Relaxed surfaces of FeGa3Zn8N3O9 (P1)

Miller indices refer to the conventional cell with roughly a = 6.5 Å, b = 8.6 Å, c = 5.2 Å, alpha = 90.0°, beta = 90.0°, gamma = 79.2°. A slab's termination, or an adsorbate's site, needn't be the most stable one. Unless it was free, the lattice is the bulk crystal's, which may come from another functional.

A (010) slab with H added as an adsorbate (2 Fe, 6 Ga, 1 H, 6 N, 18 O and 16 Zn atoms, net moment 0.2 μB), relaxed in RPBE with the first 24 atoms held:
49
Lattice="5.3529 0 0 -0.0549 13.206 0 0 0 20.8594" pbc="T T F"
O 2.156 0.022 5.792
O 2.127 3.296 5.842
O 2.129 6.625 5.792
O 2.1 9.899 5.842
Zn 0.3 0.022 6.093
Zn 0.266 3.296 6.11
Zn 0.273 6.625 6.093
Zn 0.238 9.9 6.11
Zn 2.735 4.969 6.596
Zn 2.708 11.572 6.596
O 4.775 1.648 6.796
Zn 2.699 1.652 6.794
O 4.784 4.964 6.812
Zn 2.671 8.255 6.794
O 4.747 8.251 6.796
O 4.757 11.567 6.812
Ga 0.018 1.642 8.73
N 1.965 1.595 8.738
Ga -0.009 8.245 8.73
N 1.937 8.198 8.738
O 1.933 5.032 8.756
Ga 5.299 4.96 8.754
O 1.906 11.635 8.756
Ga 5.272 11.563 8.754
Fe 2.773 3.174 9.528
N 4.727 3.31 9.545
Ga 2.667 6.622 9.537
Fe 2.749 9.774 9.518
N 4.592 13.195 9.549
Ga 2.692 0.033 9.565
N 4.621 6.605 9.552
N 4.701 9.899 9.554
O 2.043 0.038 11.452
Zn -0.018 6.483 11.478
O 2.042 6.597 11.453
Zn 5.293 10.125 11.494
Zn 5.314 0.057 11.584
Zn 5.316 3.33 11.595
O 1.978 3.386 11.582
O 1.914 10.061 11.709
Zn 2.718 8.368 11.942
Zn 2.865 1.745 12.123
Zn 2.882 4.938 12.254
Zn 2.827 11.661 12.296
O 4.712 1.683 12.496
O 4.674 8.268 12.468
O 4.737 5.005 12.568
O 4.688 11.625 12.572
H 4.835 8.266 13.428

A (010) slab (2 Fe, 6 Ga, 6 N, 18 O and 16 Zn atoms), relaxed in RPBE with the first 24 atoms held:
48
Lattice="5.3529 0 0 -0.0549 13.206 0 0 0 20.8594" pbc="T T F"
O 2.156 0.022 5.792
O 2.127 3.296 5.842
O 2.129 6.625 5.792
O 2.1 9.899 5.842
Zn 0.3 0.022 6.093
Zn 0.266 3.296 6.11
Zn 0.273 6.625 6.093
Zn 0.238 9.9 6.11
Zn 2.735 4.969 6.596
Zn 2.708 11.572 6.596
O 4.775 1.648 6.796
Zn 2.699 1.652 6.794
O 4.784 4.964 6.812
Zn 2.671 8.255 6.794
O 4.747 8.251 6.796
O 4.757 11.567 6.812
Ga 0.018 1.642 8.73
N 1.965 1.595 8.738
Ga -0.009 8.245 8.73
N 1.937 8.198 8.738
O 1.933 5.032 8.756
Ga 5.299 4.96 8.754
O 1.906 11.635 8.756
Ga 5.272 11.563 8.754
Fe 2.751 3.198 9.519
N 4.708 3.302 9.514
N 4.624 6.597 9.524
Fe 2.723 9.801 9.516
N 4.68 9.905 9.513
N 4.598 13.2 9.526
Ga 2.703 0.032 9.562
Ga 2.674 6.635 9.562
O 2.045 6.597 11.439
O 2.019 13.202 11.441
O 2.013 3.335 11.536
O 1.983 9.941 11.535
Zn 5.338 0.01 11.569
Zn 5.335 3.318 11.573
Zn 5.308 6.613 11.568
Zn 5.305 9.923 11.57
Zn 2.89 1.699 12.136
Zn 2.858 8.303 12.13
Zn 2.886 4.944 12.188
Zn 2.858 11.548 12.188
O 4.743 1.655 12.45
O 4.712 8.258 12.448
O 4.741 4.969 12.472
O 4.713 11.573 12.472

A (010) slab with OH added as an adsorbate (2 Fe, 6 Ga, 1 H, 6 N, 19 O and 16 Zn atoms, net moment 0.2 μB), relaxed in RPBE with the first 24 atoms held:
50
Lattice="5.3529 0 0 -0.0549 13.206 0 0 0 20.8594" pbc="T T F"
O 4.748 4.963 5.846
O 4.721 11.566 5.846
O 4.756 1.651 5.861
O 4.728 8.254 5.861
Zn 2.898 1.691 6.144
Zn 2.892 4.939 6.123
Zn 2.871 8.294 6.144
Zn 2.865 11.542 6.123
Zn 5.334 0.005 6.761
O 2.022 3.322 6.769
Zn 5.338 3.313 6.757
Zn 5.306 6.608 6.761
O 1.995 9.925 6.769
Zn 5.311 9.916 6.757
O 2.047 6.597 6.861
O 2.019 13.2 6.861
Ga 2.695 0.047 8.729
Ga 2.667 6.65 8.729
Fe 2.755 3.179 8.761
N 4.723 3.303 8.8
N 4.623 6.597 8.787
Fe 2.728 9.782 8.761
N 4.695 9.906 8.8
N 4.596 13.2 8.787
O 1.93 4.956 9.297
Ga -0.009 4.967 9.526
Ga -0.041 11.567 9.526
O 1.915 11.595 9.452
N 2.006 1.607 9.628
Ga 0.042 1.667 9.593
Ga 0.012 8.21 9.591
N 1.975 8.208 9.629
O 4.903 4.955 11.359
O 4.892 11.56 11.517
Zn 2.823 1.722 11.59
O 4.9 1.718 11.555
Zn 2.788 8.164 11.586
O 4.867 8.172 11.558
Zn 2.893 11.555 11.964
Zn 0.422 0.077 12.149
Zn 0.363 9.83 12.134
Zn 0.353 3.467 12.449
O 2.268 0.031 12.519
Zn 0.344 6.441 12.459
O 2.214 9.864 12.485
O 2.236 3.25 12.641
Zn 3.129 4.951 12.614
O 2.225 6.645 12.67
O 4.89 4.941 13.832
H 4.912 4.936 14.801

A (010) slab with OH added as an adsorbate (2 Fe, 6 Ga, 1 H, 6 N, 19 O and 16 Zn atoms, net moment 0.1 μB), relaxed in RPBE with the first 24 atoms held:
50
Lattice="5.3529 0 0 -0.0549 13.206 0 0 0 20.8594" pbc="T T F"
O 4.748 4.963 5.846
O 4.721 11.566 5.846
O 4.756 1.651 5.861
O 4.728 8.254 5.861
Zn 2.898 1.691 6.144
Zn 2.892 4.939 6.123
Zn 2.871 8.294 6.144
Zn 2.865 11.542 6.123
Zn 5.334 0.005 6.761
O 2.022 3.322 6.769
Zn 5.338 3.313 6.757
Zn 5.306 6.608 6.761
O 1.995 9.925 6.769
Zn 5.311 9.916 6.757
O 2.047 6.597 6.861
O 2.019 13.2 6.861
Ga 2.695 0.047 8.729
Ga 2.667 6.65 8.729
Fe 2.755 3.179 8.761
N 4.723 3.303 8.8
N 4.623 6.597 8.787
Fe 2.728 9.782 8.761
N 4.695 9.906 8.8
N 4.596 13.2 8.787
O 1.919 4.956 9.295
O 1.912 11.596 9.436
Ga -0.039 11.564 9.52
N 2.016 1.607 9.638
Ga 0.053 1.652 9.552
Ga -0.018 4.973 9.562
Ga 0.008 8.215 9.591
N 1.968 8.215 9.606
O 4.929 4.912 11.438
O 4.939 1.679 11.516
O 4.838 8.223 11.526
O 4.911 11.57 11.518
Zn 2.885 1.72 11.597
Zn 2.77 8.178 11.557
Zn 2.933 11.555 12.017
Zn 0.477 0.052 12.145
Zn 0.377 9.837 12.131
Zn 0.509 3.39 12.152
O 2.316 0.046 12.535
O 2.221 9.875 12.499
Zn 0.253 6.539 12.581
O 2.141 6.655 12.551
O 2.303 3.26 12.666
Zn 3.133 5.01 12.727
O 4.579 5.653 14.033
H 4.172 6.242 14.688

A (010) slab (2 Fe, 6 Ga, 6 N, 18 O and 16 Zn atoms), relaxed in RPBE with the first 24 atoms held:
48
Lattice="5.3529 0 0 -0.0549 13.206 0 0 0 20.8594" pbc="T T F"
O 4.748 4.963 5.846
O 4.721 11.566 5.846
O 4.756 1.651 5.861
O 4.728 8.254 5.861
Zn 2.898 1.691 6.144
Zn 2.892 4.939 6.123
Zn 2.871 8.294 6.144
Zn 2.865 11.542 6.123
Zn 5.334 0.005 6.761
O 2.022 3.322 6.769
Zn 5.338 3.313 6.757
Zn 5.306 6.608 6.761
O 1.995 9.925 6.769
Zn 5.311 9.916 6.757
O 2.047 6.597 6.861
O 2.019 13.2 6.861
Ga 2.695 0.047 8.729
Ga 2.667 6.65 8.729
Fe 2.755 3.179 8.761
N 4.723 3.303 8.8
N 4.623 6.597 8.787
Fe 2.728 9.782 8.761
N 4.695 9.906 8.8
N 4.596 13.2 8.787
Ga 0.04 1.64 9.541
Ga -0.017 4.963 9.523
O 1.94 5.017 9.52
Ga 0.013 8.243 9.54
Ga -0.043 11.566 9.522
O 1.913 11.62 9.52
N 1.984 1.6 9.619
N 1.957 8.204 9.619
O 4.82 1.648 11.512
Zn 2.757 1.653 11.549
O 4.839 4.965 11.502
Zn 2.731 8.256 11.548
O 4.793 8.25 11.511
O 4.814 11.567 11.501
Zn 2.826 4.963 11.85
Zn 2.801 11.566 11.843
Zn 0.356 0.028 12.194
Zn 0.322 3.293 12.177
Zn 0.329 6.629 12.193
Zn 0.297 9.894 12.174
O 2.204 0.024 12.549
O 2.174 3.286 12.513
O 2.149 9.89 12.511
O 2.177 6.63 12.55
